Relaxed surfaces of K3WO5 (Pnma)

Miller indices refer to the conventional cell with roughly a = 6.2 Å, b = 8.2 Å, c = 14.2 Å. A slab's termination, or an adsorbate's site, needn't be the most stable one. Unless it was free, the lattice is the bulk crystal's, which may come from another functional.

A (100) slab (24 K, 40 O and 8 W atoms, net moment 1.7 μB), relaxed in r2SCAN+U with the first 38 atoms held:
72
Lattice="8.4708 0 0 0 14.6364 0 0 0 28.4648" pbc="T T F"
O 2.118 3.588 10.094
O 6.353 11.048 10.122
O 2.118 13.418 10.82
W 6.353 1.224 11.179
O 2.118 6.842 11.365
O 0.645 9.394 11.369
O 3.591 9.394 11.369
K 0.153 4.791 11.476
K 4.082 4.791 11.476
K 6.353 8.713 11.47
K 2.118 1.394 11.616
K 4.388 12.109 11.61
K 8.318 12.109 11.61
O 4.88 2.075 11.716
O 7.826 2.075 11.716
O 6.353 14.16 11.721
W 2.118 8.542 11.907
O 6.353 6.1 12.265
O 2.118 3.73 12.963
O 6.353 10.907 12.992
O 2.118 8.536 13.69
W 6.353 6.095 14.049
O 2.118 0.476 14.235
O 0.645 12.561 14.239
O 3.591 12.561 14.239
K 0.153 2.527 14.346
K 4.082 2.527 14.346
K 6.353 13.242 14.34
K 2.118 5.924 14.485
K 4.388 9.846 14.48
K 8.318 9.846 14.48
O 4.88 5.243 14.586
O 7.826 5.243 14.586
O 6.353 7.795 14.591
W 2.118 13.413 14.777
O 6.353 1.218 15.135
O 2.118 3.588 15.833
O 6.353 11.048 15.862
O 6.367 5.96 6.575
W 6.368 6.079 8.315
K 4.242 2.419 8.444
O 2.136 0.474 8.512
K 0.041 2.383 8.488
O 3.6 12.536 8.526
O 0.639 12.553 8.519
O 2.132 3.673 8.735
K 2.138 6.113 8.817
O 6.356 7.823 8.783
K 6.352 13.149 8.808
O 4.89 5.249 8.93
O 7.859 5.271 8.927
K 4.532 9.932 8.889
K 8.177 9.938 8.889
W 2.123 13.402 9.039
O 6.355 1.186 9.381
O 2.122 13.447 16.574
W 6.365 1.228 16.917
O 3.681 9.315 17.029
O 0.711 9.401 17.013
K 2.115 1.482 17.149
K 0.297 4.698 17.067
K 3.945 4.692 17.069
K 6.43 8.508 17.147
O 2.121 6.798 17.178
O 6.402 10.952 17.218
O 4.875 2.063 17.444
O 7.836 2.105 17.429
K 4.323 12.265 17.397
O 6.396 14.154 17.436
W 2.17 8.543 17.638
K 0.059 12.169 17.559
O 2.16 8.671 19.378

A (100) slab (24 K, 40 O and 8 W atoms, net moment 1.9 μB), relaxed in r2SCAN+U with the first 19 atoms held:
72
Lattice="8.4708 0 0 0 14.6364 0 0 0 28.4648" pbc="T T F"
O 6.367 5.96 6.581
W 6.368 6.079 8.321
K 4.242 2.419 8.45
O 2.136 0.474 8.518
K 0.041 2.383 8.494
O 3.6 12.536 8.532
O 0.639 12.553 8.525
O 2.132 3.673 8.741
K 2.138 6.113 8.823
O 6.356 7.823 8.789
K 6.352 13.149 8.814
O 4.89 5.249 8.936
O 7.859 5.271 8.934
K 4.532 9.932 8.895
K 8.177 9.938 8.895
W 2.123 13.402 9.045
O 6.355 1.186 9.387
O 2.118 3.588 10.1
O 6.353 11.048 10.128
O 2.119 13.411 10.83
W 6.354 1.264 11.185
O 2.112 6.834 11.337
O 0.66 9.363 11.348
O 3.571 9.358 11.307
K 6.35 8.806 11.53
K 0.143 4.81 11.58
K 4.095 4.81 11.572
K 2.127 1.395 11.729
O 4.881 2.136 11.676
O 7.832 2.129 11.672
K 4.473 12.054 11.689
K 8.227 12.064 11.683
O 6.35 14.229 11.793
W 2.123 8.522 11.92
O 6.337 6.135 12.474
O 2.129 3.78 13.042
O 6.351 10.898 13.131
O 2.145 8.531 13.7
O 2.097 0.413 14.306
W 6.363 6.141 14.255
K 0.262 2.597 14.444
K 6.357 13.215 14.429
K 3.987 2.599 14.462
O 0.635 12.503 14.514
O 3.592 12.532 14.538
K 4.424 9.838 14.626
K 8.322 9.84 14.551
K 2.118 5.855 14.65
O 7.815 5.279 14.819
O 6.407 7.827 14.841
O 4.906 5.324 14.874
W 2.102 13.405 14.977
O 6.366 1.288 15.138
O 2.123 3.584 16.037
O 6.252 10.938 16.534
O 2.09 13.546 16.767
W 6.374 1.223 16.918
O 3.701 9.152 17.117
O 0.741 9.439 17.086
K 0.261 4.671 17.255
K 3.926 4.71 17.279
K 2.101 1.508 17.386
O 1.991 6.763 17.364
K 6.529 8.463 17.396
O 6.424 14.125 17.358
O 4.875 2.01 17.492
O 7.829 2.086 17.491
K 0.044 12.114 17.603
K 4.329 12.411 17.568
W 2.147 8.518 17.755
O 6.285 10.888 17.872
O 2.141 8.717 19.489

A (100) slab with H added as an adsorbate (1 H, 24 K, 40 O and 8 W atoms, net moment 1.1 μB), relaxed in r2SCAN+U with the first 19 atoms held:
73
Lattice="8.4708 0 0 0 14.6364 0 0 0 28.4648" pbc="T T F"
O 6.367 5.96 6.581
W 6.368 6.079 8.321
K 4.242 2.419 8.45
O 2.136 0.474 8.518
K 0.041 2.383 8.494
O 3.6 12.536 8.532
O 0.639 12.553 8.525
O 2.132 3.673 8.741
K 2.138 6.113 8.823
O 6.356 7.823 8.789
K 6.352 13.149 8.814
O 4.89 5.249 8.936
O 7.859 5.271 8.934
K 4.532 9.932 8.895
K 8.177 9.938 8.895
W 2.123 13.402 9.045
O 6.355 1.186 9.387
O 2.118 3.588 10.1
O 6.353 11.048 10.128
O 2.118 13.416 10.832
W 6.35 1.241 11.186
O 3.554 9.363 11.235
O 0.64 9.341 11.302
O 2.121 6.826 11.421
K 0.138 4.788 11.497
K 4.089 4.793 11.478
K 6.335 8.787 11.541
K 2.084 1.37 11.683
O 4.866 2.094 11.691
O 7.819 2.107 11.706
K 8.226 12.05 11.709
K 4.488 12.061 11.708
O 6.358 14.204 11.778
W 2.119 8.55 11.901
O 6.333 5.977 12.393
O 2.112 3.784 13.02
O 6.339 10.881 13.14
O 2.158 8.657 13.675
W 6.341 6.049 14.171
K 4.065 2.575 14.28
O 2.081 0.491 14.506
K 0.223 2.644 14.467
K 2.123 6.001 14.539
O 0.729 12.5 14.539
O 6.334 7.763 14.647
K 8.249 9.784 14.597
K 6.427 13.107 14.604
K 4.469 9.84 14.696
O 3.653 12.628 14.704
O 4.888 5.227 14.81
O 7.81 5.237 14.785
O 6.347 1.315 15.113
W 2.123 13.445 15.115
O 2.117 3.776 16.33
H 2.955 3.309 16.414
O 6.444 10.902 16.512
O 0.633 7.785 16.551
O 3.583 7.856 16.671
W 6.18 1.51 16.876
O 2.031 13.524 16.904
O 4.661 2.427 17.174
K 6.368 8.4 17.224
K 0.194 4.991 17.361
O 7.63 2.397 17.453
K 4.057 5.187 17.451
K 1.744 1.454 17.557
W 2.06 8.062 17.602
K 4.507 12.361 17.615
O 6.098 14.518 17.57
K 0.205 11.682 17.818
O 6.356 10.739 17.963
O 1.961 9.689 18.314
O 2.047 6.711 18.763

A (100) slab with H added as an adsorbate (1 H, 24 K, 40 O and 8 W atoms, net moment 1.4 μB), relaxed in r2SCAN+U with the first 19 atoms held:
73
Lattice="8.4708 0 0 0 14.6364 0 0 0 28.4648" pbc="T T F"
O 6.367 5.96 6.581
W 6.368 6.079 8.321
K 4.242 2.419 8.45
O 2.136 0.474 8.518
K 0.041 2.383 8.494
O 3.6 12.536 8.532
O 0.639 12.553 8.525
O 2.132 3.673 8.741
K 2.138 6.113 8.823
O 6.356 7.823 8.789
K 6.352 13.149 8.814
O 4.89 5.249 8.936
O 7.859 5.271 8.934
K 4.532 9.932 8.895
K 8.177 9.938 8.895
W 2.123 13.402 9.045
O 6.355 1.186 9.387
O 2.118 3.588 10.1
O 6.353 11.048 10.128
O 2.116 13.42 10.832
W 6.345 1.244 11.188
O 3.551 9.357 11.247
O 0.634 9.336 11.338
O 2.12 6.819 11.383
K 0.16 4.771 11.493
K 4.097 4.788 11.501
K 6.33 8.789 11.542
K 2.084 1.387 11.709
O 4.864 2.101 11.694
O 7.816 2.103 11.713
K 4.473 12.073 11.699
K 8.212 12.072 11.7
O 6.345 14.208 11.78
W 2.119 8.529 11.904
O 6.401 5.916 12.488
O 2.102 3.794 13.044
O 6.314 10.898 13.117
O 2.169 8.588 13.68
K 4.035 2.609 14.316
W 6.358 6.069 14.26
K 0.225 2.66 14.492
K 8.257 9.827 14.491
O 0.707 12.497 14.485
O 2.067 0.484 14.586
K 2.137 5.943 14.568
O 3.627 12.605 14.631
K 6.387 13.115 14.625
O 6.337 7.803 14.657
K 4.455 9.851 14.665
O 4.882 5.28 14.881
O 7.806 5.306 14.987
W 2.108 13.405 15.1
O 6.322 1.341 15.152
O 2.118 3.724 16.398
H 2.966 3.283 16.523
O 6.408 10.956 16.528
O 3.613 7.952 16.726
O 0.687 8.52 16.703
W 6.142 1.52 16.916
O 2.025 13.39 16.891
O 4.688 2.534 17.214
K 6.396 8.453 17.227
K 1.74 1.345 17.523
O 7.643 2.293 17.531
K 0.185 4.833 17.523
K 3.995 5.243 17.472
O 5.912 14.535 17.584
W 2.139 8.238 17.712
K 0.377 11.361 17.716
K 4.455 12.305 17.742
O 6.419 10.803 17.96
O 1.887 6.722 18.626
O 2.35 9.694 18.7

A (100) slab with H added as an adsorbate (1 H, 24 K, 40 O and 8 W atoms, net moment 0.9 μB), relaxed in r2SCAN+U with the first 19 atoms held:
73
Lattice="8.4708 0 0 0 14.6364 0 0 0 28.4648" pbc="T T F"
O 6.367 5.96 6.581
W 6.368 6.079 8.321
K 4.242 2.419 8.45
O 2.136 0.474 8.518
K 0.041 2.383 8.494
O 3.6 12.536 8.532
O 0.639 12.553 8.525
O 2.132 3.673 8.741
K 2.138 6.113 8.823
O 6.356 7.823 8.789
K 6.352 13.149 8.814
O 4.89 5.249 8.936
O 7.859 5.271 8.934
K 4.532 9.932 8.895
K 8.177 9.938 8.895
W 2.123 13.402 9.045
O 6.355 1.186 9.387
O 2.118 3.588 10.1
O 6.353 11.048 10.128
O 2.12 13.415 10.829
W 6.361 1.241 11.187
O 2.113 6.809 11.343
O 3.562 9.335 11.277
O 0.656 9.339 11.364
K 6.345 8.79 11.53
K 0.136 4.771 11.558
K 4.119 4.769 11.562
K 2.134 1.404 11.74
O 4.895 2.109 11.705
O 7.844 2.091 11.684
K 4.46 12.041 11.683
K 8.227 12.069 11.661
O 6.35 14.199 11.774
W 2.127 8.501 11.92
O 6.368 6.073 12.458
O 2.135 3.772 13.045
O 6.336 10.893 13.101
O 2.173 8.523 13.7
W 6.377 6.131 14.237
O 2.076 0.434 14.363
K 0.261 2.612 14.449
O 0.619 12.514 14.38
K 6.365 13.183 14.42
K 3.991 2.589 14.467
K 8.335 9.907 14.498
K 2.133 5.849 14.63
O 3.575 12.562 14.584
K 4.473 9.837 14.679
O 6.439 7.836 14.762
O 4.907 5.345 14.864
O 7.817 5.286 14.859
W 2.047 13.4 14.972
O 6.38 1.271 15.145
O 2.139 3.598 16.043
O 6.257 10.856 16.498
O 1.954 13.482 16.76
W 6.386 1.249 16.925
O 0.961 9.524 17.046
K 7.019 8.427 17.239
K 2.074 1.481 17.342
K 0.301 4.676 17.276
K 3.967 4.7 17.272
O 3.901 9.129 17.323
O 2.042 6.81 17.358
K 4.386 12.544 17.392
O 6.462 14.165 17.413
O 4.867 2.014 17.474
O 7.82 2.152 17.484
K 8.268 12.033 17.644
W 2.262 8.538 17.81
H 5.125 10.044 17.837
O 5.95 10.611 17.942
O 2.085 8.684 19.535

A (100) slab with H added as an adsorbate (1 H, 24 K, 40 O and 8 W atoms, net moment 1 μB), relaxed in r2SCAN+U with the first 19 atoms held:
73
Lattice="8.4708 0 0 0 14.6364 0 0 0 28.4648" pbc="T T F"
O 6.367 5.96 6.581
W 6.368 6.079 8.321
K 4.242 2.419 8.45
O 2.136 0.474 8.518
K 0.041 2.383 8.494
O 3.6 12.536 8.532
O 0.639 12.553 8.525
O 2.132 3.673 8.741
K 2.138 6.113 8.823
O 6.356 7.823 8.789
K 6.352 13.149 8.814
O 4.89 5.249 8.936
O 7.859 5.271 8.934
K 4.532 9.932 8.895
K 8.177 9.938 8.895
W 2.123 13.402 9.045
O 6.355 1.186 9.387
O 2.118 3.588 10.1
O 6.353 11.048 10.128
O 2.119 13.415 10.832
W 6.349 1.242 11.186
O 3.556 9.352 11.233
O 0.642 9.333 11.29
O 2.12 6.817 11.443
K 0.129 4.79 11.488
K 4.097 4.793 11.471
K 6.335 8.786 11.539
K 2.084 1.357 11.675
O 4.865 2.095 11.69
O 7.818 2.108 11.709
K 8.226 12.048 11.71
K 4.488 12.058 11.709
O 6.357 14.205 11.777
W 2.118 8.547 11.903
O 6.335 5.982 12.376
O 2.11 3.775 13.015
O 6.34 10.878 13.134
O 2.15 8.672 13.676
W 6.342 6.04 14.154
K 4.069 2.557 14.277
O 2.082 0.494 14.498
K 0.21 2.624 14.46
K 2.126 6.015 14.521
O 6.336 7.75 14.641
K 8.241 9.789 14.603
O 0.724 12.505 14.553
K 6.423 13.092 14.612
K 4.47 9.842 14.695
O 3.649 12.627 14.694
O 4.887 5.213 14.783
O 7.811 5.221 14.76
O 6.342 1.301 15.117
W 2.125 13.449 15.114
O 2.125 3.783 16.303
H 2.961 3.317 16.404
O 0.63 7.742 16.539
O 6.443 10.886 16.5
O 3.577 7.827 16.622
W 6.177 1.505 16.879
O 2.045 13.537 16.903
O 4.661 2.428 17.173
K 6.36 8.402 17.215
K 0.199 4.997 17.342
O 7.632 2.393 17.446
K 4.061 5.197 17.431
K 1.76 1.464 17.549
W 2.066 8.066 17.564
K 4.51 12.331 17.616
O 6.09 14.518 17.58
K 0.186 11.7 17.771
O 6.366 10.727 17.958
O 1.973 9.719 18.216
O 2.072 6.758 18.77
